Relaxed structures: Pa-3 PdAs2(100) on P4/nmm LaOF(100)

2 cells of PdAs2(100) on 3 of LaOF(100), with [010] along [001]; the film is strained by +1.3% and −3.5% in the plane and +1.1% along its normal. The learned potential PET-MAD placed the film on the substrate, for up to three pairs of terminations. DFT then relaxed up to 6 Å on each side of the interface, with the rest of the substrate held and the rest of the film rigid, and the same atoms of each slab alone.

The interface (32 As, 27 F, 27 La, 27 O and 16 Pd atoms), relaxed in r2SCAN+rVV10:
129
Lattice="0 5.7971 0 -12.1761 0 0 0 0 43.2" pbc="T T F"
O -12.172 0.122 7.124
O -8.114 0.122 7.124
O -4.055 0.122 7.124
La -10.148 1.296 7.213
La -6.089 1.296 7.213
La -2.03 1.296 7.213
F -12.17 2.889 7.196
F -8.111 2.889 7.196
F -4.052 2.889 7.196
O -10.148 0.053 9.121
O -6.09 0.053 9.121
O -2.031 0.053 9.121
F -10.146 2.913 9.143
F -6.088 2.913 9.143
F -2.029 2.913 9.143
La -8.118 4.572 9.052
La -4.059 4.572 9.052
La -0.001 4.572 9.052
La -10.148 1.248 11.209
La -6.09 1.248 11.209
La -2.031 1.248 11.209
F -8.117 2.899 11.175
F -4.058 2.899 11.175
F 0 2.899 11.175
O -8.118 5.788 11.169
O -4.059 5.788 11.169
O 0 5.788 11.169
O -10.147 0 13.211
O -6.088 0 13.211
O -2.029 0 13.211
F -10.147 2.899 13.211
F -6.088 2.899 13.211
F -2.029 2.899 13.211
La -8.117 4.543 13.211
La -4.059 4.543 13.211
La 0 4.543 13.211
O -8.117 0 15.241
O -4.059 0 15.241
O 0 0 15.241
La -10.147 1.254 15.241
La -6.088 1.254 15.241
La -2.029 1.254 15.241
F -8.117 2.899 15.241
F -4.059 2.899 15.241
F 0 2.899 15.241
O -10.147 0 17.27
O -6.088 0 17.27
O -2.029 0 17.27
F -10.147 2.899 17.27
F -6.088 2.899 17.27
F -2.029 2.899 17.27
La -8.117 4.543 17.27
La -4.059 4.543 17.27
La 0 4.543 17.27
O -12.147 0.016 19.305
O -4.088 0.019 19.307
La -10.135 1.248 19.295
La -6.098 1.25 19.302
La -2.026 1.28 19.278
F -12.148 2.9 19.263
F -8.126 2.894 19.33
F -4.073 2.899 19.26
O -8.112 5.751 19.312
F -2.005 2.949 21.193
O -2.02 0.037 21.308
F -10.175 2.902 21.298
F -6.076 2.908 21.267
O -10.039 0.025 21.402
O -6.196 0.018 21.43
La -8.12 4.467 21.361
La -12.17 4.564 21.362
La -4.055 4.558 21.356
F -3.998 2.734 22.929
F -8.096 2.595 23.034
F -0.078 2.812 23.055
La -2.024 1.277 23.235
O -12.139 0.129 23.264
O -4.057 0.087 23.268
La -10.268 1.316 23.305
La -5.94 1.286 23.326
O -8.225 5.61 23.829
As -8.041 5.115 25.542
As -5.064 3.61 25.611
As -11.125 3.621 25.656
As -2.022 5.004 25.651
Pd -8.916 2.937 26.39
Pd -2.85 2.867 26.441
Pd -11.985 5.777 26.421
Pd -5.856 5.784 26.401
As -9.643 0.658 26.898
As -6.589 2.273 26.93
As -0.513 2.263 26.932
As -3.552 0.566 26.958
As -9.858 3.5 28.623
As -6.794 5.089 28.64
As -0.719 5.126 28.626
As -3.776 3.484 28.654
Pd -12.153 2.852 29.333
Pd -9.082 5.761 29.307
Pd -3.019 5.755 29.349
Pd -6.062 2.826 29.37
As -11.413 0.598 30.029
As -8.381 2.22 30.032
As -2.29 2.221 30.045
As -5.343 0.566 30.051
As -8.369 5.099 31.646
As -2.281 5.099 31.646
As -11.416 3.504 31.651
As -5.328 3.504 31.651
Pd -9.112 2.856 32.359
Pd -3.024 2.856 32.359
Pd -12.156 5.748 32.361
Pd -6.068 5.748 32.361
As -9.841 0.593 33.058
As -3.753 0.593 33.058
As -6.797 2.21 33.059
As -0.709 2.21 33.059
As -9.753 3.462 34.792
As -3.665 3.462 34.792
As -6.711 5.141 34.792
As -0.623 5.141 34.792
Pd -12.101 2.819 35.308
Pd -6.013 2.819 35.308
Pd -9.062 5.785 35.307
Pd -2.974 5.785 35.307
As -11.267 0.652 36.115
As -5.179 0.652 36.115
As -8.22 2.153 36.114
As -2.132 2.153 36.114

The strained slab of Pa-3 PdAs2(100) alone (32 As and 16 Pd atoms), relaxed in r2SCAN+rVV10:
48
Lattice="0 5.7971 0 -12.1761 0 0 0 0 24" pbc="T T F"
As -11.104 3.554 6.76
As -5.016 3.554 6.76
As -8.06 5.059 6.76
As -1.972 5.059 6.76
Pd -8.908 2.883 7.607
Pd -2.82 2.883 7.607
Pd -11.952 5.731 7.606
Pd -5.864 5.731 7.606
As -9.606 0.561 8.087
As -3.518 0.561 8.087
As -6.562 2.255 8.087
As -0.474 2.255 8.088
As -9.821 3.497 9.777
As -3.733 3.497 9.777
As -6.777 5.116 9.776
As -0.689 5.116 9.776
Pd -12.114 2.845 10.485
Pd -6.026 2.845 10.485
Pd -9.07 5.768 10.483
Pd -2.982 5.768 10.483
As -11.385 0.598 11.181
As -5.297 0.598 11.181
As -8.341 2.218 11.181
As -2.253 2.218 11.181
As -11.363 3.508 12.805
As -5.275 3.508 12.805
As -8.316 5.103 12.801
As -2.228 5.103 12.801
Pd -9.058 2.86 13.514
Pd -2.97 2.86 13.514
Pd -12.102 5.752 13.516
Pd -6.014 5.752 13.516
As -9.788 0.598 14.213
As -3.7 0.598 14.213
As -6.744 2.214 14.214
As -0.656 2.214 14.214
As -9.699 3.467 15.946
As -3.611 3.467 15.946
As -6.658 5.146 15.947
As -0.57 5.146 15.947
Pd -12.048 2.823 16.463
Pd -5.96 2.823 16.463
Pd -9.008 5.79 16.462
Pd -2.92 5.79 16.462
As -11.214 0.657 17.27
As -5.126 0.657 17.27
As -8.166 2.158 17.269
As -2.078 2.158 17.269
